Relaxed structures: Hg0.6875Cd0.3125Te/Hg0.375Cd0.625Se0.625Te0.375 on CdTe(110)

Each layer is strained to the substrate's lattice, and an alloy is one quasirandom cell.

A superlattice of the two layers (Cd30Hg34Se20Te44), relaxed in r2SCAN:
128
Lattice="9.232 0 0 0 13.056 0 0 0 35.6079" pbc="T T T"
Te 2.318 4.926 1.125
Te 6.908 4.945 1.096
Hg 0.008 6.575 1.095
Hg 4.603 6.603 1.09
Te 2.314 11.397 1.134
Te 6.914 11.393 1.148
Hg 9.228 13.024 1.249
Hg 4.615 13.052 1.155
Te 4.611 1.676 3.427
Hg 6.921 3.321 3.422
Te 9.229 8.186 3.437
Te 0 1.678 3.49
Hg 2.306 3.334 3.462
Te 4.614 8.18 3.452
Hg 2.309 9.83 3.476
Cd 6.915 9.816 3.48
Hg 4.616 0.049 5.739
Hg 9.226 6.563 5.749
Cd 9.225 0.044 5.79
Te 2.306 4.934 5.79
Te 6.918 4.926 5.759
Cd 4.614 6.558 5.761
Te 2.301 11.468 5.778
Te 6.927 11.457 5.778
Te 4.616 1.665 8.067
Te 9.23 1.67 8.094
Hg 2.31 3.3 8.102
Hg 6.921 3.305 8.082
Te 4.618 8.192 8.07
Te 9.228 8.202 8.063
Cd 2.313 9.816 8.07
Cd 6.918 9.829 8.089
Hg 4.617 0.029 10.372
Hg 9.229 0.022 10.39
Te 2.307 4.935 10.411
Te 6.921 4.926 10.403
Hg 4.617 6.566 10.395
Hg 9.227 6.562 10.37
Te 2.309 11.45 10.375
Te 6.92 11.44 10.41
Te 0 1.664 12.692
Te 4.612 1.657 12.686
Hg 2.309 3.302 12.728
Hg 6.918 3.292 12.723
Te 4.618 8.2 12.713
Te 9.223 8.214 12.673
Hg 2.309 9.839 12.699
Cd 6.914 9.845 12.746
Hg 4.614 0.046 15.007
Cd 9.225 0.054 15.002
Te 2.303 4.933 15.039
Te 6.919 4.927 15.032
Cd 4.616 6.556 15.009
Hg 9.221 6.566 14.957
Te 2.298 11.46 15.02
Te 6.929 11.453 15.069
Te 4.628 1.694 17.313
Te 9.212 1.688 17.308
Te 4.635 8.16 17.337
Te 9.208 8.15 17.302
Cd 2.299 9.751 17.28
Hg 2.3 3.32 17.381
Hg 6.922 3.359 17.402
Cd 6.928 9.835 17.405
Se 2.319 4.946 19.536
Te 2.337 11.425 19.543
Se 6.908 11.412 19.55
Cd 4.732 12.971 19.512
Hg 9.159 12.956 19.512
Se 6.914 4.953 19.585
Hg 0.005 6.403 19.553
Hg 4.618 6.447 19.599
Cd 2.305 3.242 21.594
Te 4.648 1.644 21.744
Te 9.187 1.652 21.727
Cd 6.91 3.377 21.746
Se 4.655 8.187 21.727
Te 9.202 8.224 21.724
Cd 6.811 9.808 21.708
Cd 2.428 9.693 21.785
Te 2.357 4.979 23.843
Cd 0.003 12.77 23.825
Se 6.879 4.972 23.898
Hg 9.152 6.444 23.929
Cd 4.733 6.596 23.887
Se 2.341 11.37 23.883
Se 6.887 11.383 23.882
Cd 4.61 12.904 23.957
Cd 2.283 9.593 25.917
Se 4.648 1.614 25.99
Te 9.204 1.604 25.963
Hg 2.381 3.136 25.991
Hg 6.858 3.228 25.997
Se 4.639 8.213 26.003
Se 9.198 8.189 26.007
Cd 6.933 9.691 25.989
Se 2.333 4.94 28.063
Se 6.903 4.97 28.087
Hg 0.023 6.425 28.099
Hg 4.602 6.479 28.107
Te 2.353 11.385 28.113
Se 6.885 11.375 28.085
Cd 4.731 12.993 28.065
Hg 9.158 12.884 28.174
Cd 2.305 3.26 30.143
Cd 6.802 9.795 30.238
Te 4.651 1.655 30.304
Te 9.189 1.659 30.328
Cd 6.914 3.397 30.255
Se 4.653 8.17 30.268
Te 9.202 8.213 30.294
Cd 2.435 9.686 30.369
Te 2.358 4.975 32.403
Se 6.882 4.967 32.429
Cd 4.73 6.583 32.429
Se 6.887 11.38 32.406
Cd 0.002 12.76 32.421
Hg 9.159 6.437 32.508
Se 2.345 11.377 32.453
Cd 4.616 12.899 32.512
Hg 2.4 3.1 34.523
Hg 6.837 3.164 34.483
Se 4.63 8.237 34.526
Cd 2.301 9.636 34.5
Cd 6.928 9.673 34.483
Se 4.632 1.574 34.563
Te 9.218 1.589 34.55
Se 9.217 8.228 34.561
